Relaxed structures from a DFT study of interstitial H in amorphous In-W oxide (In:W = 14:1)

They can include metastable forms and reference structures, such as a clean host or a free molecule. Learned potentials proposed many of the starting structures, and made any amorphous part.

A periodic cell (HIn56O96W4, charge +1), relaxed in r2SCAN:
157
Lattice="12.7153 0 0 0 12.7153 0 0 0 12.7153" pbc="T T T"
O 5.32 0.99 0.088
In 2.976 1.553 0.076
O 11.217 4.233 0.064
O 12.615 0.179 0.23
In 7.633 4.497 0.233
In 0.579 4.566 0.182
In 6.26 7.928 0.341
O 2.807 12.204 0.25
In 4.808 11.589 0.37
O 4.667 9.413 0.451
O 1.108 2.548 0.591
O 9.672 6.491 0.726
O 4.742 6.609 0.917
In 11.545 11.316 0.884
In 8.58 10.557 0.951
O 2.345 5.287 1.075
O 8.026 8.576 1.163
In 3.304 8.175 1.514
O 1.065 7.882 1.629
O 5.979 4.086 1.736
O 7.578 1 1.89
In 5.563 2.035 1.867
O 11.107 2.137 2.018
O 8.611 4.181 2.021
O 10.39 9.026 1.959
O 9.901 11.809 2.031
In 10.697 4.222 2.201
W 9.377 7.521 2.221
O 3.38 1.788 2.335
In 4.181 5.071 2.287
O 5.064 11.896 2.424
O 0.062 4.456 2.454
In 1.395 2.735 2.667
In 9.626 1.045 2.838
O 12.544 11.007 2.799
In 1.335 6.009 2.937
O 10.61 6.329 3.042
O 7.775 6.854 2.978
O 2.693 9.597 3
O 3.237 6.872 3.177
In 0.712 9.153 3.281
O 8.067 10.518 3.285
In 7.215 4.85 3.447
In 6.909 12.242 3.364
O 2.632 4.241 3.569
O 5.483 8.91 3.551
In 10.258 10.489 3.772
In 4.219 10.605 3.93
O 5.631 2.169 3.965
O 9.975 3.454 4.194
O 5.28 5.317 4.159
O 9.416 8.363 4.198
In 3.85 0.966 4.303
O 0.842 1.628 4.335
In 7.371 8.78 4.445
In 0.323 12.328 4.381
O 8.322 0.684 4.521
O 0.538 7.12 4.511
O 10.839 12.467 4.53
In 4.651 7.347 4.626
O 11.807 9.318 4.706
O 2.594 11.996 4.679
In 11.118 7.206 4.943
O 5.445 12.212 4.895
In 7.132 2.226 5.384
In 3.572 4.465 5.427
O 7.696 4.299 5.485
O 3.261 2.281 5.884
W 10.002 3.752 5.95
O 9.986 5.641 5.918
O 6.406 7.467 5.904
O 3.5 6.578 6.146
O 4.312 9.957 6.112
O 7.425 10.126 6.093
In 1.095 2.564 6.205
O 11.654 3.143 6.243
In 9.705 0.145 6.278
O 1.573 4.605 6.306
O 0.41 11.558 6.35
O 9.028 2.283 6.531
In 1.44 6.882 6.482
O 10.058 10.627 6.712
In 2.566 11.091 6.689
In 12.113 9.604 6.759
In 5.974 11.756 6.834
In 6.695 5.594 6.944
O 1.477 9.032 6.917
O 6.239 1.331 6.97
O 4.979 4.289 7.012
O 11.762 7.379 7.004
O 8.061 12.21 7.515
O 4.082 12.472 7.538
O 8.988 8.297 7.577
In 5.127 8.679 7.554
W 8.56 10.026 7.616
In 4.442 2.136 7.675
H 0.688 4.421 7.746
O 10.956 0.58 7.859
O 10.026 4.199 8.027
In 10.098 6.401 8.008
O 0.785 1.637 8.052
O 5.489 6.787 8.328
O 6.568 10.152 8.393
In 12.705 12.301 8.395
In 3.8 5.413 8.488
O 2.062 6.539 8.49
O 0.21 4.231 8.597
In 11.337 2.529 8.656
O 8.053 5.902 8.692
O 1.924 11.438 8.742
In 7.396 1.238 8.787
O 12.137 10.069 8.752
O 6.766 3.31 8.999
O 3.316 3.354 9.001
O 3.682 9.024 9.007
In 1.564 9.26 9.097
O 8.962 10.311 9.419
O 9.363 1.957 9.523
O 5.166 1.259 9.561
In 3.672 12.425 9.639
In 8.606 3.928 9.655
In 0.522 6.001 9.752
In 1.477 2.748 9.867
O 11.084 5.911 9.899
In 6.577 6.651 10.12
O 0.292 8.006 10.209
O 4.848 5.303 10.403
O 11.88 12.072 10.36
O 7.754 12.669 10.432
In 6.944 10.68 10.508
In 9.928 0.091 10.593
O 12.21 2.423 10.59
In 5.285 3.094 10.646
In 11.091 9.855 10.588
O 2.263 0.925 10.73
O 4.854 11.196 10.846
O 6.221 8.617 10.942
O 1.599 4.729 11.032
In 4.023 9.194 11.052
O 2.042 10.024 11.12
O 10.111 7.898 11.259
O 9.168 4.983 11.355
In 1.153 11.865 11.647
O 7.151 2.91 11.732
W 10.55 6.226 11.681
In 3.488 5.502 12
O 2.864 7.566 11.965
O 9.891 10.931 12.016
O 7.019 6.244 12.086
O 3.932 3.362 12.222
In 0.892 8.314 12.216
O 12.288 6.484 12.293
O 12.408 9.975 12.306
In 7.51 0.884 12.407
O 9.645 1.119 12.373
In 11.584 1.987 12.613
O 6.984 11.334 12.639

A periodic cell (HIn56O96W4, charge +1), relaxed in HSE06:
157
Lattice="12.7153 0 0 0 12.7153 0 0 0 12.7153" pbc="T T T"
O 5.316 0.978 0.134
In 2.993 1.563 0.101
O 11.245 4.191 0.081
O 12.577 0.16 0.173
In 0.587 4.538 0.189
In 7.647 4.507 0.222
In 6.262 7.919 0.31
O 2.819 12.223 0.275
In 4.809 11.585 0.401
O 4.669 9.409 0.45
O 1.125 2.528 0.63
O 9.682 6.516 0.701
O 4.749 6.606 0.898
In 11.55 11.297 0.878
In 8.569 10.544 0.951
O 2.344 5.284 1.066
O 8.012 8.571 1.153
In 3.304 8.175 1.503
O 1.065 7.893 1.625
O 5.982 4.086 1.752
O 7.576 0.97 1.899
In 5.576 2.046 1.884
O 11.068 2.116 2.021
O 8.618 4.223 2.006
O 10.367 9.018 1.96
O 9.909 11.776 2.021
In 10.706 4.204 2.195
W 9.374 7.511 2.209
In 4.19 5.085 2.28
O 3.4 1.789 2.363
O 5.07 11.859 2.45
O 0.074 4.454 2.46
In 1.42 2.741 2.694
In 9.61 0.998 2.814
O 12.573 11.014 2.787
In 1.345 6.011 2.93
O 10.605 6.342 3.025
O 7.788 6.856 2.966
O 2.701 9.577 3.015
O 3.249 6.872 3.151
In 0.719 9.158 3.274
O 8.067 10.527 3.296
In 7.224 4.863 3.439
In 6.9 12.239 3.387
O 2.651 4.253 3.56
O 5.491 8.918 3.598
In 10.252 10.466 3.762
O 5.664 2.11 3.97
In 4.213 10.591 3.953
O 5.285 5.315 4.147
O 9.995 3.523 4.194
O 9.41 8.362 4.191
In 3.867 0.951 4.312
O 0.843 1.615 4.342
In 0.309 12.321 4.388
O 8.332 0.689 4.518
O 0.539 7.106 4.509
In 7.378 8.796 4.465
O 10.828 12.416 4.532
In 4.664 7.334 4.611
O 11.814 9.317 4.695
O 2.606 11.995 4.695
In 11.117 7.209 4.929
O 5.449 12.19 4.917
In 7.149 2.23 5.391
In 3.57 4.465 5.425
O 7.679 4.304 5.468
O 3.281 2.279 5.876
W 10.022 3.771 5.942
O 9.98 5.655 5.928
O 6.408 7.466 5.895
O 3.495 6.571 6.1
O 4.29 9.954 6.141
O 7.436 10.13 6.116
In 1.107 2.557 6.206
O 11.667 3.186 6.22
In 9.699 0.146 6.267
O 1.582 4.583 6.289
O 0.416 11.537 6.345
O 9.05 2.304 6.498
In 1.459 6.88 6.466
In 2.567 11.101 6.697
In 12.118 9.589 6.76
O 10.059 10.628 6.766
In 6.684 5.616 6.919
O 1.467 9.013 6.936
In 5.981 11.769 6.851
O 6.25 1.36 6.985
O 4.982 4.303 7.013
O 11.722 7.403 6.982
O 8.06 12.226 7.517
O 8.965 8.322 7.623
In 5.103 8.696 7.582
W 8.553 10.041 7.637
O 4.095 12.474 7.555
In 4.441 2.138 7.675
O 11.01 0.633 7.76
H 0.69 4.406 7.751
O 0.811 1.627 8.044
O 10.047 4.202 8.024
In 10.086 6.416 7.993
O 5.474 6.797 8.318
O 6.546 10.174 8.396
In 12.692 12.301 8.377
In 3.807 5.39 8.491
O 2.063 6.473 8.451
O 0.217 4.212 8.597
In 11.344 2.521 8.654
O 8.036 5.897 8.664
O 1.918 11.452 8.732
In 7.386 1.248 8.806
O 12.147 10.045 8.76
O 3.304 3.342 8.984
O 3.661 9.009 9.036
O 6.788 3.303 9.063
In 1.555 9.282 9.104
O 8.923 10.332 9.438
O 9.366 1.951 9.507
O 5.154 1.277 9.565
In 8.637 3.942 9.627
In 3.673 12.436 9.641
In 0.538 5.979 9.74
In 1.479 2.729 9.858
O 11.091 5.946 9.877
In 6.559 6.645 10.101
O 0.372 7.965 10.211
O 11.793 12.078 10.301
O 4.83 5.303 10.402
O 7.728 12.685 10.448
In 6.916 10.69 10.513
In 9.888 0.11 10.62
O 12.219 2.406 10.581
In 11.071 9.924 10.579
O 2.268 0.914 10.742
In 5.297 3.095 10.666
O 6.201 8.611 10.93
O 4.836 11.203 10.856
O 1.591 4.721 11.042
In 4.006 9.206 11.067
O 2.033 10.05 11.127
O 10.11 7.913 11.228
O 9.196 4.986 11.334
W 10.551 6.262 11.65
In 1.19 11.88 11.674
O 7.118 2.898 11.799
In 3.476 5.506 11.998
O 2.86 7.583 11.994
O 9.881 10.938 12.034
O 7.02 6.235 12.055
O 3.925 3.359 12.21
In 0.882 8.312 12.212
O 12.261 6.475 12.283
O 12.391 9.965 12.283
In 7.491 0.879 12.428
O 9.622 1.139 12.379
In 11.57 1.984 12.614
O 6.981 11.328 12.639

A periodic cell (HIn56O96W4, charge -1), relaxed in r2SCAN:
157
Lattice="12.7153 0 0 0 12.7153 0 0 0 12.7153" pbc="T T T"
In 2.997 1.612 0.047
O 6.975 11.413 0.041
O 5.314 1.034 0.124
O 11.213 4.191 0.08
In 0.561 4.561 0.203
O 12.622 0.174 0.278
In 7.6 4.571 0.263
O 2.762 12.27 0.294
In 4.744 11.648 0.412
In 6.231 7.959 0.455
O 4.597 9.473 0.52
O 1.143 2.559 0.626
O 9.672 6.573 0.703
O 4.69 6.654 0.901
In 8.672 10.594 0.885
In 11.568 11.321 0.944
O 2.306 5.374 1.051
O 7.995 8.697 1.189
In 3.24 8.195 1.551
O 5.969 4.097 1.743
O 1.023 7.874 1.659
O 7.585 1.053 1.929
In 5.535 2.056 1.918
O 11.091 2.128 2.023
O 8.59 4.162 2.037
O 10.297 9.106 2.014
O 9.874 11.864 2.059
In 10.678 4.217 2.196
In 4.193 5.146 2.262
W 9.296 7.556 2.259
O 3.373 1.734 2.373
O 5.076 11.891 2.438
O 0.05 4.444 2.495
O 7.641 6.777 2.627
In 1.395 2.725 2.707
O 12.491 11.05 2.912
In 9.617 1.113 2.957
In 1.353 5.984 2.975
O 10.57 6.3 2.991
O 2.607 9.688 2.954
O 3.234 6.933 3.255
In 0.643 9.151 3.289
In 6.899 12.265 3.354
O 2.694 4.236 3.45
In 7.19 4.9 3.475
O 5.537 8.92 3.495
O 8.128 10.586 3.566
In 10.259 10.614 3.849
In 4.212 10.566 3.887
O 5.596 2.124 4.013
O 5.243 5.323 4.137
O 9.891 3.312 4.199
O 9.265 8.111 4.163
In 3.757 1.016 4.384
O 0.953 1.676 4.448
O 0.509 7.187 4.458
In 0.336 12.418 4.463
O 8.251 0.662 4.602
In 7.342 8.883 4.572
O 10.844 12.635 4.563
O 11.652 9.256 4.681
In 4.627 7.465 4.762
O 2.618 11.97 4.8
In 11.097 7.131 4.89
O 5.381 12.164 4.896
In 7.094 2.25 5.42
In 3.601 4.507 5.35
O 7.701 4.278 5.493
O 6.599 7.236 5.621
O 4.114 9.427 5.846
O 3.255 2.439 5.894
O 1.49 4.742 5.885
O 9.995 5.575 5.88
W 9.949 3.697 5.956
O 11.578 3.037 6.232
O 3.505 6.5 6.224
O 0.326 11.459 6.32
In 9.736 0.154 6.358
In 1.045 2.814 6.399
In 1.398 6.817 6.434
O 7.186 9.978 6.406
O 9.887 10.608 6.447
O 8.972 2.244 6.594
In 2.584 10.805 6.624
In 12.034 9.548 6.729
In 6.192 11.914 6.731
O 1.41 8.955 6.883
O 6.159 1.354 7.009
O 5.02 4.381 7.028
In 6.746 5.655 6.962
O 11.748 7.32 6.953
O 8.08 12.23 7.595
In 4.42 2.352 7.737
In 5.163 9.087 7.733
O 9.193 8.35 7.769
W 8.655 10.043 7.805
O 4.614 11.219 7.826
H 3.346 0.796 7.851
O 10.912 0.498 8.043
O 0.776 1.545 8.03
O 9.973 4.193 8.004
In 10.121 6.366 8.013
O 5.603 7.049 8.232
In 3.854 5.677 8.409
In 0.06 12.25 8.366
O 0.219 4.034 8.543
O 1.977 6.559 8.458
O 2.01 11.36 8.598
In 11.353 2.544 8.722
O 8.061 5.951 8.728
O 12.202 10.013 8.711
O 7.015 9.886 8.829
In 7.351 1.285 8.871
O 6.751 3.384 8.99
O 3.35 3.554 9.085
O 3.639 8.788 9.134
In 1.544 9.142 9.09
O 9.53 10.663 9.262
In 3.721 12.468 9.448
O 9.324 1.995 9.545
O 5.242 1.304 9.6
In 0.45 5.838 9.615
In 8.591 3.976 9.687
In 1.475 2.757 9.818
O 11.046 5.855 9.91
In 6.56 6.817 10.121
O 0.262 7.905 10.217
O 4.836 5.49 10.357
O 12.025 12.007 10.377
In 9.98 0.028 10.471
O 7.755 12.644 10.464
O 12.228 2.302 10.644
In 5.269 3.213 10.617
In 11.23 9.844 10.602
O 2.321 0.953 10.699
In 6.799 10.767 10.714
O 4.745 11.265 10.899
O 1.55 4.749 11.049
O 6.131 8.69 11.095
In 3.928 9.253 11.139
O 1.936 10.054 11.086
O 10.098 7.925 11.178
O 9.145 5.003 11.399
In 1.174 11.95 11.625
O 7.143 2.973 11.729
W 10.512 6.274 11.699
In 3.426 5.561 11.951
O 2.816 7.619 12.02
O 9.929 10.931 11.969
O 7 6.317 12.09
O 3.946 3.449 12.215
In 0.836 8.253 12.23
O 9.661 1.057 12.282
O 12.225 6.482 12.341
In 7.542 0.955 12.422
O 12.356 9.889 12.424
In 11.555 1.961 12.629

A periodic cell (HIn56O96W4, charge -1), relaxed in HSE06:
157
Lattice="12.7153 0 0 0 12.7153 0 0 0 12.7153" pbc="T T T"
O 6.962 11.39 0.023
In 3.009 1.624 0.058
O 11.241 4.131 0.114
O 12.581 0.145 0.243
O 5.314 1.024 0.161
In 0.566 4.526 0.213
In 7.604 4.575 0.247
O 2.764 12.296 0.283
In 6.227 7.97 0.401
In 4.734 11.65 0.44
O 4.591 9.478 0.517
O 1.165 2.538 0.665
O 9.659 6.585 0.68
O 4.706 6.66 0.898
In 8.66 10.572 0.852
O 2.309 5.364 1.048
In 11.605 11.271 0.962
O 7.983 8.68 1.179
In 3.248 8.192 1.55
O 1.028 7.877 1.662
O 5.967 4.104 1.757
O 7.59 1.008 1.92
In 5.55 2.073 1.923
O 11.04 2.095 2.036
O 8.591 4.221 2.021
O 10.303 9.079 1.993
O 9.893 11.776 2.042
In 10.682 4.189 2.203
W 9.319 7.542 2.23
In 4.202 5.166 2.27
O 3.401 1.744 2.402
O 0.059 4.437 2.497
O 5.062 11.869 2.465
In 1.429 2.73 2.73
O 7.7 6.815 2.734
In 9.615 1 2.911
O 12.57 11.04 2.879
In 1.355 5.987 2.96
O 10.567 6.326 2.99
O 2.632 9.655 2.979
O 3.243 6.928 3.241
In 0.673 9.142 3.298
In 6.878 12.274 3.374
O 2.697 4.255 3.453
In 7.2 4.911 3.476
O 5.535 8.92 3.543
O 8.094 10.601 3.566
In 4.216 10.55 3.917
In 10.211 10.524 3.858
O 5.659 2.045 4.001
O 5.25 5.315 4.137
O 9.946 3.461 4.204
O 9.317 8.227 4.165
In 3.803 0.98 4.378
O 0.918 1.65 4.433
O 0.509 7.153 4.468
In 0.324 12.384 4.45
O 10.834 12.546 4.535
O 8.28 0.672 4.582
In 7.355 8.873 4.572
O 11.712 9.276 4.677
In 4.629 7.462 4.766
O 2.636 11.961 4.812
In 11.089 7.161 4.892
O 5.393 12.14 4.922
In 7.127 2.246 5.423
In 3.605 4.501 5.351
O 7.687 4.279 5.482
O 6.593 7.246 5.632
O 3.29 2.42 5.855
O 1.528 4.7 5.939
O 9.968 5.625 5.91
O 4.105 9.426 5.886
W 9.973 3.741 5.956
O 11.603 3.126 6.225
O 3.501 6.491 6.192
In 9.743 0.15 6.324
O 0.343 11.454 6.318
In 1.06 2.767 6.351
In 1.413 6.803 6.43
O 7.228 9.998 6.398
O 9.018 2.266 6.542
O 9.907 10.595 6.477
In 2.574 10.804 6.631
In 12.05 9.55 6.738
In 6.197 11.907 6.754
In 6.726 5.67 6.949
O 11.717 7.357 6.943
O 1.409 8.946 6.911
O 6.178 1.365 7.01
O 5.02 4.383 7.039
O 8.091 12.251 7.575
In 4.418 2.338 7.724
H 3.357 0.787 7.829
O 9.166 8.371 7.819
In 5.118 9.093 7.774
W 8.649 10.058 7.801
O 4.615 11.228 7.84
O 10.969 0.561 7.93
O 0.818 1.561 8.013
O 9.977 4.209 8.011
In 10.096 6.391 7.996
O 5.562 7.054 8.236
In 0.058 12.277 8.343
In 3.847 5.636 8.411
O 1.984 6.495 8.43
O 0.187 4.031 8.612
O 2 11.382 8.593
In 11.353 2.543 8.731
O 8.026 5.947 8.706
O 12.198 10.006 8.726
O 6.991 9.928 8.814
In 7.349 1.283 8.879
O 6.769 3.364 9.035
O 3.356 3.529 9.079
In 1.521 9.178 9.109
O 3.599 8.819 9.167
O 9.504 10.696 9.257
In 3.718 12.479 9.445
O 9.332 1.98 9.534
O 5.238 1.304 9.594
In 0.464 5.831 9.624
In 8.607 3.981 9.662
In 1.469 2.755 9.806
O 11.037 5.923 9.883
In 6.526 6.805 10.107
O 0.329 7.867 10.222
O 11.99 12.035 10.341
O 4.813 5.482 10.362
In 9.95 0.035 10.52
O 7.729 12.655 10.474
In 5.267 3.202 10.619
In 11.202 9.905 10.59
O 2.321 0.961 10.693
O 12.231 2.27 10.65
In 6.757 10.78 10.699
O 4.718 11.274 10.91
O 1.549 4.751 11.071
O 6.098 8.685 11.068
O 1.895 10.089 11.108
O 10.063 7.948 11.164
In 3.888 9.279 11.16
O 9.169 5.002 11.376
In 1.177 12.005 11.603
W 10.498 6.316 11.652
O 7.112 2.964 11.774
In 3.416 5.562 11.956
O 9.908 10.951 11.954
O 7.003 6.314 12.065
O 2.808 7.635 12.054
O 3.945 3.441 12.202
In 0.82 8.245 12.232
O 9.63 1.077 12.297
O 12.18 6.469 12.323
In 7.518 0.948 12.43
O 12.279 9.823 12.409
In 11.534 1.947 12.637

A periodic cell (In56O96W4), relaxed in r2SCAN:
156
Lattice="12.7153 0 0 0 12.7153 0 0 0 12.7153" pbc="T T T"
O 6.974 11.371 0.04
O 5.291 0.992 0.082
In 2.946 1.531 0.071
O 11.2 4.147 0.054
In 0.556 4.503 0.181
In 7.577 4.51 0.234
O 12.586 0.108 0.255
O 2.74 12.185 0.293
In 4.735 11.588 0.396
In 6.231 7.9 0.456
O 4.597 9.412 0.509
O 1.106 2.497 0.633
O 9.684 6.522 0.684
O 4.679 6.6 0.884
In 8.657 10.558 0.911
O 2.299 5.313 1.037
In 11.574 11.237 0.952
O 8.004 8.644 1.163
In 3.232 8.15 1.539
O 1.014 7.836 1.641
O 5.949 4.041 1.713
O 7.564 1.026 1.909
In 5.497 2.001 1.901
O 11.105 2.097 2.022
O 8.578 4.113 2
O 10.314 9.068 1.982
O 9.889 11.83 2.041
In 10.665 4.185 2.177
W 9.305 7.515 2.234
In 4.181 5.098 2.254
O 3.35 1.687 2.363
O 5.068 11.874 2.408
O 0.039 4.406 2.475
O 7.652 6.737 2.614
In 1.368 2.689 2.718
In 9.618 1.072 2.917
O 12.502 11.001 2.909
In 1.34 5.944 2.952
O 10.561 6.259 2.989
O 2.606 9.63 2.961
O 3.219 6.884 3.238
In 0.643 9.099 3.292
In 6.893 12.234 3.325
In 7.18 4.853 3.44
O 2.69 4.183 3.457
O 5.518 8.895 3.457
O 8.13 10.554 3.493
In 10.272 10.572 3.829
In 4.205 10.551 3.858
O 5.581 2.097 3.995
O 5.24 5.296 4.119
O 9.269 8.103 4.134
O 9.875 3.302 4.175
In 3.739 1.001 4.396
O 1.029 1.634 4.481
O 0.493 7.129 4.451
In 7.335 8.865 4.511
In 0.351 12.385 4.458
O 10.863 12.587 4.537
O 8.271 0.618 4.561
In 4.611 7.448 4.735
O 11.653 9.214 4.681
O 2.625 11.934 4.778
In 11.077 7.098 4.894
O 5.387 12.13 4.862
In 3.605 4.476 5.345
In 7.124 2.212 5.356
O 7.688 4.252 5.465
O 6.587 7.251 5.584
O 4.135 9.413 5.843
W 9.956 3.676 5.931
O 1.528 4.686 5.909
O 9.96 5.559 5.901
O 3.342 2.365 5.999
O 11.601 3.076 6.184
O 3.499 6.49 6.206
In 9.77 0.141 6.326
O 0.344 11.414 6.311
In 1.394 6.775 6.414
O 7.218 9.967 6.357
In 1.066 2.78 6.474
O 9.912 10.576 6.468
O 8.986 2.212 6.556
In 2.567 10.764 6.594
In 12.04 9.512 6.728
In 6.197 11.873 6.694
O 6.182 1.309 6.947
In 6.777 5.692 6.905
O 1.414 8.91 6.875
O 5.053 4.448 7.007
O 11.733 7.283 6.959
O 8.104 12.208 7.554
In 4.603 2.479 7.719
In 5.154 9.085 7.716
O 9.147 8.301 7.779
W 8.648 10.008 7.775
O 4.543 11.307 7.766
O 11.054 0.61 7.89
O 1.143 1.399 8.012
O 9.934 4.136 8.012
In 10.109 6.314 8.029
O 5.623 7.053 8.219
In 3.871 5.704 8.396
O 1.966 6.509 8.442
In 0.089 12.254 8.351
O 0.232 3.903 8.5
O 2.02 11.341 8.579
O 8.026 5.859 8.722
O 12.215 9.984 8.707
In 7.353 1.168 8.822
In 11.273 2.557 8.779
O 6.961 9.921 8.772
O 6.66 3.214 8.974
O 3.385 3.51 9.072
O 3.642 8.769 9.11
In 1.536 9.084 9.076
O 9.486 10.623 9.264
O 5.058 1.192 9.425
O 9.293 1.908 9.539
In 3.673 12.317 9.52
In 0.454 5.754 9.589
In 8.498 3.887 9.676
In 1.505 2.667 9.799
O 11.07 5.759 9.891
In 6.556 6.766 10.114
O 0.261 7.838 10.195
O 4.829 5.449 10.343
O 11.973 11.986 10.334
O 7.703 12.606 10.463
O 12.236 2.25 10.633
In 5.189 3.107 10.616
In 11.208 9.793 10.57
In 9.945 12.673 10.555
O 2.311 0.861 10.709
In 6.824 10.689 10.721
O 4.768 11.18 10.913
O 1.547 4.671 11.021
O 1.96 10.013 11.039
O 10.111 7.842 11.136
O 6.146 8.638 11.083
In 3.934 9.174 11.134
O 9.132 4.937 11.36
In 1.135 11.86 11.628
O 7.109 2.931 11.663
W 10.51 6.192 11.681
In 3.418 5.505 11.938
O 2.802 7.562 12.001
O 9.909 10.869 11.965
O 7.002 6.269 12.08
O 3.891 3.373 12.203
In 0.818 8.188 12.208
O 9.627 1.041 12.313
O 12.226 6.417 12.321
In 7.507 0.916 12.423
O 12.388 9.876 12.364
In 11.556 1.914 12.628

A periodic cell (HIn56O96W4, charge +1), relaxed in r2SCAN:
157
Lattice="12.7153 0 0 0 12.7153 0 0 0 12.7153" pbc="T T T"
O 12.491 0.051 0.109
In 2.981 1.532 0.144
O 11.234 4.141 0.072
In 0.58 4.458 0.104
O 5.239 0.998 0.193
In 7.604 4.473 0.163
In 6.294 7.918 0.342
In 4.784 11.564 0.434
O 2.78 12.168 0.39
O 4.697 9.4 0.47
O 1.09 2.466 0.676
O 9.714 6.536 0.661
O 4.771 6.597 0.865
In 11.5 11.18 0.896
O 2.282 5.306 0.988
In 8.513 10.622 1.023
O 8.055 8.608 1.143
In 3.296 8.181 1.467
O 1.028 7.955 1.601
O 5.991 4.025 1.718
O 8.641 4.207 1.908
O 10.442 9.063 1.923
O 7.497 1.034 1.986
In 5.506 2.009 2.011
O 11.144 2.102 2.09
In 4.168 5.054 2.141
O 9.901 11.848 2.063
In 10.713 4.207 2.194
W 9.428 7.54 2.159
O 3.342 1.719 2.42
O 0.071 4.453 2.502
O 5.055 11.884 2.486
In 1.324 2.702 2.757
In 1.281 6.096 2.773
O 12.523 11.056 2.841
In 9.607 1.07 2.914
O 7.842 6.847 2.924
O 10.654 6.356 3.004
O 2.717 9.558 3.014
O 3.227 6.827 3.097
In 0.723 9.216 3.304
O 8.068 10.53 3.284
In 7.308 4.835 3.385
In 6.897 12.22 3.441
O 2.696 4.199 3.492
O 5.528 8.948 3.547
In 10.282 10.511 3.784
O 5.341 5.331 4.005
In 4.209 10.581 3.974
O 9.802 3.459 4.112
O 5.446 2.388 4.156
O 9.453 8.406 4.154
In 3.722 0.884 4.362
O 0.859 1.687 4.515
O 0.569 7.142 4.462
In 4.717 7.294 4.479
In 7.418 8.792 4.458
In 0.26 12.399 4.488
O 8.268 0.707 4.572
O 10.794 12.49 4.582
O 2.503 11.918 4.715
O 11.824 9.347 4.754
H 1.675 4.65 4.943
In 11.132 7.232 4.923
O 5.399 12.299 4.932
In 4.046 4.011 5.106
In 7.102 2.223 5.477
O 7.655 4.299 5.45
O 6.469 7.448 5.806
O 3.21 2.234 5.928
W 9.978 3.84 5.867
O 1.768 4.709 5.91
O 9.863 5.723 5.859
O 11.692 3.463 5.976
O 7.475 10.209 6.074
O 3.663 7.129 6.204
O 4.344 10.105 6.154
In 9.766 0.231 6.382
In 1.595 6.996 6.354
O 0.344 11.545 6.433
O 9.073 2.338 6.5
In 1.01 2.728 6.505
In 2.492 11.09 6.748
In 12.063 9.602 6.836
O 5.032 4.367 6.883
In 6.765 5.66 6.89
O 1.461 9.067 6.935
O 10.097 10.725 6.875
In 5.909 11.695 6.858
O 6.164 1.285 7.021
O 11.735 7.37 6.979
In 4.837 8.522 7.411
O 11.332 0.99 7.545
O 8.981 8.367 7.568
O 8.134 12.277 7.586
O 4.019 12.426 7.602
In 4.27 1.911 7.727
W 8.524 10.09 7.654
O 9.992 4.247 7.963
In 10.086 6.453 7.987
O 1.408 1.369 8.053
O 2.108 6.274 8.245
O 5.538 6.779 8.297
O 0.301 3.83 8.403
In 3.909 5.324 8.411
O 6.562 10.236 8.383
In 0.041 12.427 8.407
O 8.071 5.94 8.684
In 7.302 1.222 8.836
In 11.242 2.672 8.804
O 1.862 11.356 8.835
O 12.134 9.819 8.867
O 3.42 3.317 9.044
O 6.707 3.304 8.972
O 3.626 8.949 9.035
In 1.506 9.196 9.147
In 0.552 5.708 9.446
O 9.32 1.959 9.501
O 8.885 10.281 9.498
O 5.126 1.186 9.627
In 8.532 3.954 9.593
In 3.609 12.354 9.696
In 1.505 2.629 9.847
O 11.158 5.778 9.846
In 6.576 6.698 10.099
O 11.583 12.049 10.119
O 0.567 7.654 10.159
O 4.851 5.325 10.383
In 6.898 10.697 10.523
O 7.681 12.699 10.498
O 12.221 2.301 10.642
In 5.206 3.09 10.616
In 10.916 9.94 10.552
In 9.813 0.152 10.707
O 2.26 0.854 10.842
O 4.808 11.165 10.902
O 1.577 4.62 10.952
O 6.215 8.633 10.952
O 10.126 7.827 11.099
In 4.025 9.152 11.063
O 2.036 9.957 11.186
O 9.195 4.926 11.318
W 10.576 6.187 11.598
O 7.08 2.894 11.682
In 1.211 11.771 11.759
In 3.426 5.507 11.906
O 7.075 6.264 12.045
O 2.876 7.566 12.022
In 0.838 8.222 12.147
O 9.821 10.957 12.087
O 3.883 3.378 12.238
O 12.341 9.911 12.2
O 12.253 6.423 12.32
In 7.403 0.918 12.476
O 9.542 1.197 12.461
In 11.557 1.924 12.677
O 6.934 11.381 12.683
